Relaxed structures: YBiO4

In YBiO4, one O atom in 16 (next to 1 Bi and 2 Y) was replaced by P, S or Se. All runs used one cell of 24 atoms, in which the atoms and the lattice relaxed.

YBiO4 (P2/c), relaxed in BEEF-vdW (VASP) (doubtful: this method may have relaxed the cell to another structure than the given one):
{"group": "P2/c", "cell": {"a": 5.289, "b": 5.567, "c": 5.567, "beta": 90.91}, "sites": [["Bi", "2f", 0.5, 0.2428, 0.25], ["O", "4g", 0.2449, 0.4498, 0.0536], ["O", "4g", 0.2463, 0.048, 0.4554], ["Y", "2e", 0, 0.2535, 0.75]]}

YBiO4 (P2/c), relaxed in r2SCAN+SOC (our DFT code) (doubtful: this method may have relaxed the cell to another structure than the given one):
{"group": "P2/c", "cell": {"a": 5.218, "b": 5.493, "c": 5.491, "beta": 91.05}, "sites": [["Bi", "2f", 0.5, 0.2588, 0.25], ["O", "4g", 0.2466, 0.0524, 0.0559], ["O", "4g", 0.248, 0.4505, 0.4546], ["Y", "2e", 0, 0.2458, 0.75]]}

S substituting for O (next to 1 Bi and 2 Y) in YBiO4 (P2/c), 1 in 16, relaxed in r2SCAN (our DFT code):
24
Lattice="4.8138 0.108 5.5321 -5.218 5.5383 -0.0359 -5.4766 -5.7835 -0.032" pbc="T T T"
O -6.843 -3.292 -0.017
O -3.985 -2.557 -0.018
O -6.624 2.415 0.042
S -9.222 -0.067 0.331
O -4.056 0.275 0.389
Y -5.522 -1.401 1.349
Bi -2.818 1.608 1.335
Bi -2.825 -3.845 1.441
Y -0.319 -1.422 1.473
O -6.767 0.312 2.249
O -1.488 0.389 2.282
O -4.23 2.41 2.689
O -1.65 3.111 2.747
O -4.318 -3.204 2.75
O -1.766 -2.535 2.821
O -4.343 -0.499 3.064
O 0.903 -0.413 3.199
Y -5.787 1.226 3.956
Y -0.365 1.268 4.113
Bi -2.984 3.953 4.137
Bi -3.167 -1.701 4.231
O -1.624 -0.524 4.95
O 3.575 -0.324 5.069
O 0.843 3.061 5.455

S substituting for O (next to 1 Bi and 2 Y) in YBiO4 (P2/c), 1 in 16, relaxed in PBEsol (our DFT code):
24
Lattice="4.791 0.0838 5.5173 -5.203 5.5043 -0.051 -5.4545 -5.7416 -0.0041" pbc="T T T"
O -6.802 -3.245 0.016
O -6.6 2.414 0.052
S -9.223 -0.092 0.331
O -4.022 0.233 0.366
Bi -2.799 1.588 1.334
Y -5.505 -1.399 1.355
Bi -2.819 -3.841 1.453
Y -0.322 -1.435 1.488
O -6.746 0.28 2.264
O -1.478 0.354 2.296
O -4.232 2.409 2.669
O -1.637 3.062 2.747
O -4.321 -3.162 2.752
O -1.749 -2.54 2.844
O -4.331 -0.465 3.052
O 0.907 -0.386 3.167
Y -5.761 1.224 3.951
Y -0.374 1.249 4.106
Bi -2.988 3.931 4.127
Bi -3.17 -1.697 4.228
O -1.628 -0.504 4.966
O 3.594 -0.328 5.072
O 0.818 2.997 5.425
O 0.792 -2.489 5.484

S substituting for O (next to 1 Bi and 2 Y) in YBiO4 (P2/c), 1 in 16, relaxed in BEEF-vdW (VASP) (doubtful: the cells may differ in a second way, such as a distortion that only some of them made, so their differences needn't come from the stated change):
24
Lattice="4.8796 0.0925 5.6181 -5.2803 5.6318 -0.0616 -5.5409 -5.8799 -0.0236" pbc="T T T"
O -6.903 -3.351 -0.033
O -4.038 -2.588 0.001
O -6.687 2.445 0.02
S -9.377 -0.047 0.295
O -4.106 0.278 0.367
Bi -2.834 1.622 1.345
Y -5.59 -1.427 1.363
Bi -2.858 -3.929 1.459
Y -0.313 -1.46 1.502
O -6.854 0.298 2.283
O -1.496 0.379 2.335
O -4.284 2.438 2.721
O -4.372 -3.279 2.806
O -1.649 3.161 2.763
O -1.769 -2.585 2.855
O -4.404 -0.515 3.089
O 0.919 -0.426 3.225
Y -5.852 1.245 3.976
Y -0.358 1.273 4.17
Bi -3.012 4.021 4.183
Bi -3.203 -1.735 4.286
O -1.644 -0.532 5.05
O 3.644 -0.347 5.172
O 0.859 3.103 5.544

S substituting for O (next to 1 Bi and 2 Y) in YBiO4 (P2/c), 1 in 16, relaxed in r2SCAN+SOC (our DFT code):
24
Lattice="4.9576 0.2196 5.7481 -5.0853 5.4331 -0.1746 -5.5386 -5.8637 -0.2369" pbc="T T T"
O -6.753 -3.334 -0.104
S -9.211 -0.159 0.033
O -6.405 2.322 0.019
O -3.906 0.097 0.112
Bi -2.708 1.431 1.131
Y -5.493 -1.584 1.234
Bi -2.805 -3.916 1.333
Y -0.258 -1.478 1.518
O -6.746 0.141 2.172
O -1.485 0.34 2.346
O -4.162 2.235 2.344
O -4.434 -3.331 2.382
O -1.788 -2.584 2.864
O -4.244 -0.608 2.917
O -1.507 3.13 2.959
O 0.965 -0.403 3.204
Y -5.569 1.167 3.758
Y -0.251 1.358 4.089
Bi -2.983 -1.548 4.239
Bi 2.341 -1.254 4.399
O -1.427 -0.465 5.03
O 3.746 -0.122 5.356
O 1.145 3.042 5.394
O 1.028 -2.441 5.484

S substituting for O (next to 1 Bi and 2 Y) in YBiO4 (P2/c), 1 in 16, relaxed in HSE06 (our DFT code) (doubtful: the cells may differ in a second way, such as a distortion that only some of them made, so their differences needn't come from the stated change):
24
Lattice="4.8113 0.1207 5.5128 -5.1936 5.5537 -0.0423 -5.4563 -5.8047 -0.06" pbc="T T T"
O -3.93 -2.512 0.011
O -6.597 2.403 0
S -9.183 -0.025 0.29
O -4.051 0.326 0.39
Y -5.491 -1.387 1.327
Bi -2.805 1.628 1.32
Bi -2.812 -3.844 1.408
Y -0.307 -1.41 1.458
O -6.738 0.331 2.197
O -1.481 0.422 2.253
O -4.271 -3.241 2.747
O -4.188 2.4 2.684
O -1.646 3.146 2.704
O -1.765 -2.531 2.768
O -4.321 -0.54 3.049
O 0.911 -0.446 3.194
Y -5.769 1.217 3.896
Y -0.345 1.259 4.083
Bi -2.944 3.957 4.104
Bi -3.139 -1.717 4.195
O -1.612 -0.558 4.906
O 3.567 -0.345 5.039
O -2.027 -3.222 5.432
O 0.882 3.126 5.47

S substituting for O (next to 1 Bi and 2 Y) in YBiO4 (P2/c), 1 in 16, relaxed in LDA (CP2K) (doubtful):
24
Lattice="4.884 0.0639 5.709 -5.054 5.4072 -0.2876 -5.3952 -5.7312 -0.1283" pbc="T T T"
O -6.36 2.355 -0.066
O -6.587 -3.201 -0.048
S -9.241 -0.055 -0.005
O -3.835 0.09 0.092
Y -5.367 -1.541 1.208
Bi -2.603 1.408 1.163
Bi -2.711 -3.963 1.411
Y -0.237 -1.529 1.548
O -6.621 0.102 2.176
O -4.117 2.25 2.289
O -1.425 0.238 2.375
O -4.297 -3.205 2.474
O -1.482 2.959 2.823
O -1.681 -2.603 2.913
O -4.156 -0.516 2.852
O 1.006 -0.405 3.135
Y -5.464 1.213 3.707
Y -0.224 1.266 4.054
Bi -2.985 -1.571 4.191
Bi 2.304 -1.367 4.376
O -1.439 -0.477 5.058
O 3.765 -0.255 5.347
O 1.074 2.861 5.328
O 0.955 -2.586 5.404
